Relaxed structures: Cmc21 Ge2ON2(110) on R-3c NaNO3(10-11)

2 cells of Ge2ON2(110) on 2 of NaNO3(10-11), with [001] along [1-210]; the film is strained by +0.9% and −1.5% in the plane and −0.2% along its normal. The learned potential PET-MAD placed the film on the substrate, for up to three pairs of terminations. DFT then relaxed up to 6 Å on each side of the interface, with the rest of the substrate held and the rest of the film rigid, and the same atoms of each slab alone.

The interface (32 Ge, 50 N, 18 Na and 70 O atoms), relaxed in r2SCAN+rVV10:
170
Lattice="5.0344 0 0 0 11.029 0 0 0 51.2" pbc="T T F"
O 2.868 3.897 6.612
Na 5.017 2.943 6.677
O 0.993 0.867 6.873
O 4.028 0.072 7.095
N 0.154 0.173 7.51
N 2.373 4.576 7.535
O 1.131 4.785 7.543
O 3.084 5.034 8.453
O 0.51 10.669 8.591
Na 2.519 0.819 8.695
Na 4.998 6.46 8.693
O 1.865 7.778 8.697
O 4.279 2.39 8.812
O 1.226 2.639 9.649
N 2.499 8.107 9.705
O 3.756 8.107 9.688
N 5.017 2.671 9.779
Na 0.002 9.757 10.71
O 3.203 0.174 10.798
Na 2.53 4.263 10.761
O 0.665 5.679 10.796
O 1.907 8.442 10.764
O 4.502 2.991 10.868
O 1.302 0.416 11.802
N 2.549 0.422 11.835
N 0.024 5.938 11.838
O 3.812 5.928 11.816
O 3.146 0.689 12.899
Na 0 2.067 12.899
O 1.888 3.446 12.899
O 0.629 6.203 12.899
Na 2.517 7.582 12.899
O 4.405 8.96 12.899
N 2.517 3.733 13.95
O 3.776 3.733 13.95
N 0 9.248 13.95
O 1.258 9.248 13.95
O 0.629 1.263 15.002
O 1.888 4.02 15.002
Na 0 5.399 15.002
O 3.146 6.778 15.002
O 4.405 9.535 15.002
Na 2.517 10.914 15.002
N 0 1.55 16.053
O 3.776 1.55 16.053
O 1.259 7.065 16.053
N 2.517 7.065 16.053
O 0.629 1.838 17.104
Na 2.517 3.216 17.105
O 4.405 4.595 17.105
O 3.146 7.352 17.104
Na 0 8.731 17.105
O 1.888 10.11 17.105
N 0 4.882 18.156
O 1.258 4.882 18.156
N 2.517 10.397 18.156
O 3.776 10.397 18.156
Na 0 1.034 19.208
O 3.146 2.412 19.208
O 4.405 5.17 19.207
Na 2.517 6.548 19.208
O 0.629 7.927 19.208
O 1.888 10.684 19.207
O 1.252 2.693 20.215
N 2.504 2.718 20.244
N 5.033 8.236 20.243
O 3.783 8.257 20.23
Na 4.984 4.327 21.222
O 3.102 3.049 21.281
O 0.613 8.528 21.296
Na 2.592 9.92 21.287
O 4.486 0.281 21.427
O 1.66 5.854 21.427
O 3.668 6.078 22.164
O 1.386 0.47 22.396
N 0.135 0.568 22.439
N 2.443 5.979 22.392
O 0.955 3.369 23.047
Na 4.995 7.462 23.361
O 4.631 0.955 23.491
O 2.695 8.868 23.485
O 1.999 6.03 23.565
N 0.479 3.681 24.124
Na 2.559 1.614 24.152
O 4.576 4.444 24.293
N 2.159 9.386 24.469
O 1.101 8.702 24.94
O 2.478 10.421 24.977
O 1.083 3.13 25.163
Na 2.954 5.427 25.913
N 3.747 8.196 26.428
N 3.564 3.112 26.645
Ge 0.326 8.834 26.717
Ge 0.247 3.348 26.879
O 0.902 4.995 27.054
O 0.782 10.482 27.056
N 1.225 7.692 27.819
N 1.13 2.161 27.901
Ge 3.018 7.881 28.043
Ge 2.92 2.389 28.159
Ge 0.38 0.566 28.364
Ge 0.441 6.14 28.359
N 3.636 0.752 28.62
N 3.671 6.207 28.572
O 3.41 8.996 29.37
O 3.275 3.424 29.567
Ge 2.927 10.624 29.846
Ge 2.941 5.117 29.87
N 1.155 5.474 29.888
N 1.137 10.941 29.89
Ge 0.411 0.263 31.531
N 3.663 5.469 31.51
Ge 0.411 5.778 31.531
N 3.663 10.941 31.496
O 0.874 1.913 31.93
O 0.874 7.427 31.93
N 1.143 4.649 32.779
N 1.143 10.164 32.779
Ge 2.928 4.821 33.058
Ge 2.928 10.335 33.058
Ge 0.411 3.024 33.216
Ge 0.411 8.539 33.216
N 3.66 3.197 33.496
N 3.66 8.711 33.496
O 3.389 0.418 34.343
O 3.389 5.933 34.343
Ge 2.927 2.068 34.742
Ge 2.927 7.583 34.742
N 1.143 2.395 34.77
N 1.143 7.909 34.77
N 3.661 2.404 36.385
Ge 0.411 2.731 36.412
N 3.661 7.918 36.385
Ge 0.411 8.245 36.412
O 0.874 4.38 36.812
O 0.874 9.895 36.812
N 1.143 1.602 37.66
N 1.143 7.117 37.66
Ge 2.928 1.774 37.939
Ge 2.928 7.288 37.939
Ge 0.411 5.492 38.097
Ge 0.411 11.006 38.097
N 3.66 0.15 38.378
N 3.66 5.664 38.378
O 3.389 2.886 39.224
O 3.389 8.4 39.224
Ge 2.927 4.536 39.624
Ge 2.927 10.05 39.624
N 1.143 4.862 39.651
N 1.143 10.377 39.651
N 3.663 4.884 41.265
Ge 0.415 5.228 41.286
N 3.663 10.398 41.265
Ge 0.415 10.742 41.286
O 0.793 1.395 41.622
O 0.793 6.909 41.622
N 1.147 4.1 42.54
N 1.147 9.615 42.54
Ge 2.933 4.228 42.799
Ge 2.933 9.742 42.799
Ge 0.446 2.456 43.024
Ge 0.446 7.97 43.024
N 3.683 2.633 43.252
N 3.683 8.147 43.252
Ge 2.724 1.409 44.118
O 3.44 5.347 44.102
Ge 2.724 6.924 44.118
O 3.44 10.861 44.102
N 1.096 1.746 44.542
N 1.096 7.261 44.542

The strained slab of Cmc21 Ge2ON2(110) alone (32 Ge, 32 N and 16 O atoms), relaxed in r2SCAN+rVV10:
80
Lattice="5.0344 0 0 0 11.029 0 0 0 32" pbc="T T F"
N 3.612 3.158 7.03
N 3.612 8.672 7.03
Ge 0.209 3.492 7.455
O 0.956 5.054 7.488
Ge 0.209 9.007 7.455
O 0.956 10.569 7.487
N 1.174 2.254 8.314
N 1.174 7.768 8.314
Ge 2.968 2.436 8.543
Ge 2.968 7.951 8.543
Ge 0.424 0.663 8.778
Ge 0.424 6.178 8.778
N 3.674 0.793 9.035
N 3.673 6.308 9.035
O 3.318 3.495 9.947
O 3.319 9.009 9.947
N 1.153 0.01 10.312
Ge 2.941 5.177 10.287
N 1.153 5.524 10.311
Ge 2.941 10.691 10.287
N 3.67 0.018 11.928
N 3.67 5.533 11.928
Ge 0.419 0.347 11.955
Ge 0.419 5.862 11.955
O 0.882 1.997 12.354
O 0.882 7.511 12.354
N 1.15 4.733 13.202
N 1.15 10.248 13.202
Ge 2.936 4.905 13.481
Ge 2.936 10.419 13.481
Ge 0.419 3.108 13.639
Ge 0.419 8.623 13.639
N 3.668 3.281 13.92
N 3.668 8.795 13.92
O 3.396 0.502 14.767
O 3.396 6.017 14.767
Ge 2.935 2.152 15.166
N 1.15 2.479 15.194
Ge 2.935 7.667 15.166
N 1.15 7.993 15.194
N 3.669 2.488 16.809
Ge 0.419 2.815 16.836
N 3.669 8.002 16.809
Ge 0.419 8.329 16.836
O 0.882 4.465 17.235
O 0.882 9.979 17.235
N 1.15 1.686 18.083
N 1.15 7.201 18.083
Ge 2.936 1.858 18.363
Ge 2.936 7.372 18.363
Ge 0.419 0.061 18.521
Ge 0.419 5.576 18.521
N 3.668 0.234 18.801
N 3.668 5.748 18.801
O 3.396 2.97 19.648
O 3.396 8.484 19.648
Ge 2.935 4.62 20.047
Ge 2.935 10.134 20.047
N 1.15 4.946 20.075
N 1.15 10.461 20.075
N 3.671 4.968 21.688
Ge 0.422 5.312 21.71
N 3.671 10.482 21.688
Ge 0.422 10.826 21.71
O 0.8 1.479 22.046
O 0.8 6.993 22.046
N 1.154 4.184 22.964
N 1.154 9.699 22.964
Ge 2.94 4.312 23.222
Ge 2.94 9.826 23.222
Ge 0.453 2.54 23.448
Ge 0.453 8.054 23.448
N 3.691 2.717 23.675
N 3.691 8.231 23.675
Ge 2.732 1.493 24.542
O 3.447 5.431 24.526
Ge 2.732 7.008 24.542
O 3.447 10.945 24.526
N 1.103 1.831 24.966
N 1.103 7.345 24.966
